Relaxed surfaces of Ag2HgSiS4 (Pna21)

Miller indices refer to the conventional cell with roughly a = 13.7 Å, b = 7.9 Å, c = 6.6 Å. A slab's termination, or an adsorbate's site, needn't be the most stable one. Unless it was free, the lattice is the bulk crystal's, which may come from another functional.

A (100) slab (8 Ag, 4 Hg, 16 S and 4 Si atoms), relaxed in r2SCAN:
32
Lattice="6.6184 0 0 0 7.9359 0 0 0 25.7467" pbc="T T F"
S 5.994 0.411 6.977
S 6.019 3.92 7.21
Hg 3.691 3.903 7.912
S 2.158 1.933 8.006
Ag 3.843 7.832 7.965
Si 0.007 2.066 8.107
Ag 6.477 6.298 8.376
S 2.456 5.967 8.787
S 5.875 1.91 10.137
Ag 3.294 1.881 10.344
S 5.417 5.893 10.723
Si 3.287 5.899 10.765
Hg 0.116 3.825 11.542
Ag 0.113 7.916 11.558
S 2.646 4.088 11.717
S 2.62 7.695 11.714
S 5.955 0.12 14.03
S 5.929 3.727 14.033
Ag 3.422 3.948 14.189
Hg 3.425 7.793 14.204
S 2.108 1.925 15.024
Si 6.596 1.931 14.982
Ag 6.603 5.849 15.403
S 2.566 5.878 15.61
S 5.765 2 16.96
Ag 3.168 2.33 17.37
Si 3.316 6.034 17.64
S 5.467 5.901 17.741
Ag 0.534 3.864 17.781
Hg 0.381 7.871 17.834
S 2.71 7.888 18.537
S 2.684 4.379 18.77

A (210) slab (16 Ag, 8 Hg, 32 S and 8 Si atoms), relaxed in r2SCAN with the first 24 atoms held:
64
Lattice="6.6184 0 0 0 20.9377 0 0 0 23.8176" pbc="T T F"
S 5.964 8.73 10.02
S 5.992 19.284 10.121
Ag 3.473 8.856 10.299
Hg 3.479 19.382 10.412
S 2.683 2.888 10.927
S 2.655 13.243 10.857
Ag 0.163 13.538 10.94
Hg 0.17 3.19 10.981
S 5.86 15.902 11.11
S 5.86 5.545 11.207
Ag 3.307 15.693 11.3
Ag 3.307 5.389 11.442
Ag 6.616 9.533 12.376
Ag 6.616 20.167 12.518
S 2.551 9.377 12.611
S 2.551 19.958 12.707
Hg 3.479 11.732 12.837
Ag 3.473 1.383 12.877
S 5.992 12.034 12.891
S 5.964 1.679 12.96
Hg 0.17 16.477 13.406
Ag 0.163 6.066 13.519
S 2.683 16.576 13.696
S 2.655 6.192 13.798
S 2.669 13.695 7.322
S 2.615 3.286 7.363
S 5.989 6.255 7.669
S 5.885 16.774 7.749
Ag 0.297 3.943 7.829
Ag 0.558 14.719 7.877
Hg 3.764 5.335 8.024
Ag 3.662 15.794 8.198
S 2.77 0.142 8.527
S 2.785 10.502 8.522
S 5.506 12.694 8.781
Ag 0.382 0.228 8.913
S 5.484 2.183 8.932
Hg 0.413 10.818 8.889
Si 3.347 12.529 8.921
Si 3.33 2.097 9.017
Si 0.064 6.77 9.64
S 2.182 6.771 9.574
Si 0.012 17.291 9.638
S 2.153 17.308 9.625
Si 3.373 8.151 14.178
S 5.491 8.151 14.243
Si 3.321 18.569 14.179
S 5.463 18.552 14.193
Si 0.021 12.825 14.801
Si 0.038 2.393 14.896
Hg 3.722 4.103 14.928
S 2.175 12.739 14.885
Ag 3.692 14.694 14.905
S 2.196 2.228 15.036
S 6.094 4.42 15.296
S 6.079 14.78 15.29
Ag 0.353 20.065 15.62
Hg 0.455 9.587 15.793
Ag 3.867 0.203 15.941
Ag 3.606 10.979 15.988
S 2.68 8.666 16.149
S 2.576 19.086 16.069
S 5.978 1.227 16.495
S 5.924 11.636 16.455

A (310) slab (24 Ag, 12 Hg, 48 S and 12 Si atoms), relaxed in r2SCAN with the first 38 atoms held:
96
Lattice="6.6184 0 0 0 27.4459 0 0 0 28.0288" pbc="T T F"
Ag 6.616 5.754 11.202
S 5.964 8.243 11.174
S 2.551 5.584 11.427
S 5.86 18.593 12.672
Hg 0.17 2.298 12.77
Si 0.032 9.28 12.914
S 2.159 9.276 12.893
S 2.683 15.931 12.898
Hg 0.17 16.237 12.894
Ag 3.307 18.484 12.932
S 2.683 2.449 13.036
S 5.992 11.319 12.963
Si 3.342 4.488 13.085
S 5.468 4.492 13.107
Ag 6.616 22.73 13.068
Hg 3.479 24.977 13.106
S 5.992 25.283 13.102
Hg 3.479 11.47 13.23
S 2.551 22.621 13.328
S 5.86 8.184 14.572
S 2.655 5.525 14.825
Ag 3.307 8.014 14.798
Ag 0.163 19.541 14.844
Si 0.032 26.355 14.837
S 2.159 26.376 14.83
S 5.964 0.935 14.854
Ag 0.163 5.831 14.851
Ag 3.473 1.111 15.104
Ag 3.473 14.821 15.097
S 5.964 15.127 15.123
S 2.655 19.717 15.094
Si 3.342 21.743 15.111
S 5.468 21.722 15.118
Ag 6.616 12.638 15.15
S 2.551 12.468 15.376
S 5.86 25.477 16.62
Hg 0.17 9.182 16.718
S 2.683 22.814 16.846
S 5.855 1.644 7.153
S 2.552 25.858 7.314
Ag 3.796 0.477 7.663
Ag 0.466 27.045 7.681
S 2.111 2.388 8.724
S 5.462 25.103 8.829
Si 6.577 2.502 8.935
S 5.971 4.543 9.042
S 5.968 18.714 9.061
S 2.741 22.94 9.101
Si 3.301 25.003 9.081
S 2.577 15.666 9.333
Hg 0.359 23.29 9.427
Hg 3.808 17.741 9.531
Hg 3.625 4.136 9.623
Ag 0.274 16.465 9.672
S 5.885 1.31 10.617
Ag 3.295 1.184 10.71
Ag 0.131 26.317 10.744
S 2.159 19.47 10.825
S 2.68 26.084 10.845
Si 0.053 19.545 10.926
S 5.479 14.878 11.045
S 5.914 21.535 10.997
S 2.764 12.788 11.058
Si 3.325 14.799 11.171
Ag 3.416 21.641 11.18
Ag 0.373 12.956 11.43
Ag 3.713 7.726 11.759
Hg 0.394 23.309 16.314
Hg 3.71 17.879 16.611
S 2.666 9.328 16.877
Si 0.03 16.19 16.894
S 6.086 18.255 16.902
Ag 3.296 25.387 16.902
Hg 3.509 4.389 17.003
Ag 0.021 2.078 17.14
S 6.06 4.659 17.053
Si 3.323 11.362 17.066
S 5.462 11.365 17.096
S 2.188 16.052 17.063
S 2.613 1.997 17.337
Ag 0.371 13.124 18.226
Ag 3.849 14.202 18.324
Ag 3.689 7.69 18.404
Ag 0.49 26.805 18.391
S 5.955 15.332 18.671
Si 0.058 5.814 18.764
S 2.57 12.193 18.837
S 2.214 5.756 18.88
S 6.075 7.821 18.855
Si 3.4 0.946 19.067
S 2.779 26.392 19.128
S 5.523 1.082 19.243
Ag 3.628 4.123 20.227
Hg 0.58 2.9 20.435
S 5.925 4.952 20.599
S 2.715 1.893 20.903

A (011) slab (24 Ag, 12 Hg, 48 S and 12 Si atoms), relaxed in r2SCAN with the first 36 atoms held:
96
Lattice="10.3335 0 0 0 13.6555 0 0 0 29.5088" pbc="T T F"
Ag 9.656 0.997 12.143
Ag 4.489 5.83 12.143
Ag 9.823 7.825 12.283
Ag 4.656 12.658 12.283
S 1.436 2.238 13.094
S 6.603 4.59 13.094
S 1.555 9.087 13.156
S 6.721 11.396 13.156
Ag 5.996 2.13 13.616
Ag 0.829 4.698 13.616
Hg 6.082 8.91 13.696
Hg 0.915 11.573 13.696
S 8.047 0.717 14.127
S 2.88 6.11 14.127
S 8.161 7.545 14.222
S 2.994 12.938 14.222
Si 2.391 1.266 14.748
Si 7.557 5.562 14.748
Si 2.471 8.094 14.815
Si 7.638 12.389 14.815
S 4.187 2.259 15.351
S 9.354 4.568 15.351
S 4.269 9.066 15.457
S 9.436 11.417 15.457
Hg 8.937 2.082 16.078
Hg 3.771 4.745 16.078
Ag 9.032 8.958 16.148
Ag 3.865 11.526 16.148
S 1.04 1.283 16.391
S 6.207 5.545 16.391
S 1.097 8.111 16.439
S 6.264 12.373 16.439
Ag 5.417 0.997 17.226
Ag 0.25 5.83 17.226
Ag 5.584 7.825 17.366
Ag 0.417 12.658 17.366
S 5.609 2.535 8.032
S 0.442 4.293 8.032
S 5.992 9.225 8.068
S 0.825 11.258 8.068
Ag 3.986 7.907 8.365
Ag 9.153 12.576 8.365
S 1.711 7.337 8.826
S 6.878 13.146 8.826
S 2.03 0.556 8.959
Ag 0.053 2.027 9.033
Ag 5.22 4.801 9.033
S 7.196 6.272 8.959
Hg 0.015 9.12 9.205
Hg 5.182 11.363 9.205
Si 6.399 1.519 9.593
Si 1.232 5.309 9.593
Si 6.71 8.148 9.79
Si 1.543 12.335 9.79
S 8.296 2.209 10.369
S 3.129 4.618 10.369
S 8.361 9.247 10.636
S 3.194 11.236 10.636
Hg 2.819 2.106 10.83
Hg 7.986 4.722 10.83
Ag 2.674 8.563 10.909
Ag 7.84 11.92 10.909
S 5.184 1.278 11.353
S 0.017 5.55 11.353
S 5.244 8.179 11.355
S 0.077 12.304 11.355
S 7.546 2.233 18.201
S 2.379 4.595 18.201
S 7.631 9.177 18.249
S 2.465 11.306 18.249
Ag 1.738 2.156 18.671
Ag 6.905 4.671 18.671
Hg 1.816 8.8 18.798
Hg 6.983 11.683 18.798
S 3.713 0.591 19.167
S 8.879 6.237 19.167
S 3.902 7.453 19.303
S 9.069 13.031 19.303
Si 8.6 1.403 19.894
Si 3.433 5.425 19.894
Si 8.56 8.263 19.939
Si 3.393 12.22 19.939
S 10.31 2.515 20.421
S 5.143 4.313 20.421
S 0.099 9.046 20.582
S 5.266 11.438 20.582
Hg 5.439 1.169 20.659
Hg 0.273 5.659 20.659
Ag 5.282 8.941 20.697
Ag 0.116 11.542 20.697
Ag 1.13 0.594 21.24
Ag 6.297 6.234 21.24
S 7.48 1.537 21.699
S 2.313 5.291 21.699
S 7.486 8.245 21.755
S 2.319 12.238 21.755
